Relaxed surfaces of NbSi2 (I4/mmm)

Miller indices refer to the conventional cell with roughly a = 3.2 Å, c = 8.4 Å. A slab's termination, or an adsorbate's site, needn't be the most stable one. Unless it was free, the lattice is the bulk crystal's, which may come from another functional.

A (001) slab (3 Nb and 6 Si atoms), relaxed in RPBE:
9
Lattice="3.298 0 0 0 3.298 0 0 0 25.8678" pbc="T T F"
Si 0 0 7.694
Nb 1.649 1.649 8.808
Si 0 0 10.233
Si 1.649 1.649 11.542
Nb 0 0 12.934
Si 1.649 1.649 14.326
Si 0 0 15.634
Nb 1.649 1.649 17.059
Si 0 0 18.173

A (001) slab with O added as an adsorbate (12 Nb, 1 O and 24 Si atoms), relaxed in RPBE with the first 20 atoms held:
37
Lattice="6.5961 0 0 0 6.5961 0 0 0 25.8678" pbc="T T F"
Si 0 0 6.444
Si 3.298 0 6.444
Si 0 3.298 6.444
Si 3.298 3.298 6.444
Nb 1.649 1.649 7.558
Nb 4.947 1.649 7.558
Nb 1.649 4.947 7.558
Nb 4.947 4.947 7.558
Si 0 0 8.983
Si 3.298 0 8.983
Si 0 3.298 8.983
Si 3.298 3.298 8.983
Si 1.649 1.649 10.292
Si 4.947 1.649 10.292
Si 1.649 4.947 10.292
Si 4.947 4.947 10.292
Nb 0 0 11.684
Nb 3.298 0 11.684
Nb 0 3.298 11.684
Nb 3.298 3.298 11.684
Si 1.649 1.655 13.057
Si 4.947 1.66 13.088
Si 1.649 4.939 13.056
Si 4.947 4.935 13.088
Si 3.361 0.002 14.391
Si 6.534 0.002 14.391
Si 3.31 3.299 14.399
Si 6.584 3.299 14.399
Nb 1.649 1.616 15.681
Nb 1.649 4.979 15.679
Nb 4.947 1.733 15.946
Nb 4.947 4.862 15.953
Si 0.023 0.001 16.894
Si 3.275 0.001 16.894
Si 0.341 3.3 17.189
Si 2.957 3.3 17.189
O 1.649 3.28 18.388

A (001) slab with O added as an adsorbate (12 Nb, 1 O and 24 Si atoms), relaxed in RPBE with the first 20 atoms held:
37
Lattice="6.5961 0 0 0 6.5961 0 0 0 25.8678" pbc="T T F"
Si 0 0 6.444
Si 3.298 0 6.444
Si 0 3.298 6.444
Si 3.298 3.298 6.444
Nb 1.649 1.649 7.558
Nb 4.947 1.649 7.558
Nb 1.649 4.947 7.558
Nb 4.947 4.947 7.558
Si 0 0 8.983
Si 3.298 0 8.983
Si 0 3.298 8.983
Si 3.298 3.298 8.983
Si 1.649 1.649 10.292
Si 4.947 1.649 10.292
Si 1.649 4.947 10.292
Si 4.947 4.947 10.292
Nb 0 0 11.684
Nb 3.298 0 11.684
Nb 0 3.298 11.684
Nb 3.298 3.298 11.684
Si 1.654 1.649 13.059
Si 4.943 1.649 13.059
Si 1.649 4.947 13.08
Si 4.947 4.947 13.08
Si 3.298 0.006 14.384
Si 0 3.313 14.38
Si 3.298 3.292 14.384
Si 0 6.581 14.38
Nb 1.662 1.649 15.752
Nb 4.935 1.649 15.752
Nb 1.662 4.947 15.847
Nb 4.934 4.947 15.847
Si 3.298 0.007 16.978
Si 0 3.348 16.987
Si 3.298 3.291 16.978
Si 0 6.546 16.987
O 0 1.649 17.534

A (001) slab with O added as an adsorbate (12 Nb, 1 O and 24 Si atoms), relaxed in RPBE with the first 20 atoms held:
37
Lattice="6.5961 0 0 0 6.5961 0 0 0 25.8678" pbc="T T F"
Si 0 0 6.444
Si 3.298 0 6.444
Si 0 3.298 6.444
Si 3.298 3.298 6.444
Nb 1.649 1.649 7.558
Nb 4.947 1.649 7.558
Nb 1.649 4.947 7.558
Nb 4.947 4.947 7.558
Si 0 0 8.983
Si 3.298 0 8.983
Si 0 3.298 8.983
Si 3.298 3.298 8.983
Si 1.649 1.649 10.292
Si 4.947 1.649 10.292
Si 1.649 4.947 10.292
Si 4.947 4.947 10.292
Nb 0 0 11.684
Nb 3.298 0 11.684
Nb 0 3.298 11.684
Nb 3.298 3.298 11.684
Si 1.647 1.649 13.077
Si 4.948 1.648 13.077
Si 1.647 4.948 13.077
Si 4.947 4.949 13.077
Si 3.296 0 14.379
Si 6.594 0.001 14.387
Si 3.296 3.299 14.396
Si 6.594 3.299 14.379
Nb 1.632 1.635 15.8
Nb 4.958 1.636 15.799
Nb 1.631 4.963 15.8
Nb 4.96 4.963 15.801
Si 3.294 0 16.905
Si 3.294 3.3 16.896
Si 6.594 3.3 16.905
Si 6.592 0.003 17.348
O 6.573 0.03 18.91

A (001) slab (12 Nb and 24 Si atoms), relaxed in RPBE with the first 20 atoms held:
36
Lattice="6.5961 0 0 0 6.5961 0 0 0 25.8678" pbc="T T F"
Si 0 0 6.444
Si 3.298 0 6.444
Si 0 3.298 6.444
Si 3.298 3.298 6.444
Nb 1.649 1.649 7.558
Nb 4.947 1.649 7.558
Nb 1.649 4.947 7.558
Nb 4.947 4.947 7.558
Si 0 0 8.983
Si 3.298 0 8.983
Si 0 3.298 8.983
Si 3.298 3.298 8.983
Si 1.649 1.649 10.292
Si 4.947 1.649 10.292
Si 1.649 4.947 10.292
Si 4.947 4.947 10.292
Nb 0 0 11.684
Nb 3.298 0 11.684
Nb 0 3.298 11.684
Nb 3.298 3.298 11.684
Si 1.649 1.647 13.072
Si 4.947 1.647 13.071
Si 1.649 4.946 13.071
Si 4.947 4.945 13.071
Si 0 3.295 14.376
Si 3.298 3.295 14.376
Si 0 6.593 14.376
Si 3.298 6.593 14.376
Nb 1.649 1.643 15.805
Nb 4.947 1.643 15.807
Nb 1.649 4.942 15.805
Nb 4.947 4.942 15.806
Si 0.001 3.292 16.921
Si 3.297 3.292 16.921
Si 0.001 6.59 16.926
Si 3.297 6.59 16.926
